Relaxed surfaces of InMoNb2O6 (Amm2)

Miller indices refer to the conventional cell with roughly a = 6.9 Å, b = 8.7 Å, c = 5.0 Å. A slab's termination, or an adsorbate's site, needn't be the most stable one. Unless it was free, the lattice is the bulk crystal's, which may come from another functional.

A (100) slab (4 In, 4 Mo, 8 Nb and 24 O atoms), relaxed in r2SCAN:
40
Lattice="5.0311 0 0 -0.0046 8.7115 0 0 0 28.6517" pbc="T T F"
In 0.026 0.004 7.77
O 1.638 0.007 9.637
O 4.228 1.397 9.615
O 1.655 2.862 9.639
O 4.171 4.371 9.629
O 4.203 7.294 9.624
O 1.681 5.829 9.651
Nb 3.346 2.896 10.81
Nb 0.821 4.351 10.812
Mo 3.348 5.807 10.826
Mo 0.843 1.461 10.872
Nb 0.838 7.242 10.887
Nb 3.337 8.705 10.883
O 4.162 4.365 12.047
O 1.657 0.013 12.086
O 4.202 1.46 12.06
O 1.679 2.915 12.059
O 1.704 5.772 12.072
O 4.174 7.235 12.071
In 2.558 4.419 14.182
In 0.045 0.063 14.47
O 1.648 0.009 16.605
O 4.221 1.416 16.58
O 1.66 2.879 16.581
O 4.171 4.369 16.566
O 1.684 5.816 16.592
O 4.193 7.271 16.592
Mo 0.834 1.451 17.826
Nb 3.356 2.886 17.764
Nb 0.824 4.349 17.769
Mo 3.356 5.816 17.779
Nb 0.828 7.252 17.842
Nb 3.335 8.707 17.84
O 1.658 0.015 19.023
O 4.199 1.473 19.001
O 1.69 2.939 19.027
O 4.151 4.363 19.015
O 1.71 5.752 19.036
O 4.168 7.217 19.012
In 2.54 4.359 20.881

A (100) slab (2 In, 2 Mo, 4 Nb and 12 O atoms), relaxed in r2SCAN with the first 7 atoms held:
20
Lattice="5.0311 0 0 2.5179 4.3558 0 0 0 26.4012" pbc="T T F"
Mo 4.194 1.45 10.858
Nb 1.682 2.887 10.858
Nb 4.207 4.344 10.858
O 3.378 0.006 12.075
O 5.853 1.434 12.075
O 3.363 2.891 12.075
In 4.985 0.08 14.326
In 5.022 0.016 7.812
O 3.397 0.002 9.595
O 5.847 1.416 9.595
O 3.349 2.916 9.594
O 3.382 0.028 16.506
O 5.832 1.442 16.506
O 3.35 2.914 16.506
Mo 4.177 1.48 17.724
Nb 1.669 2.88 17.743
Nb 4.22 4.352 17.743
O 3.378 0.034 18.905
O 5.829 1.449 18.905
O 3.357 2.902 18.909
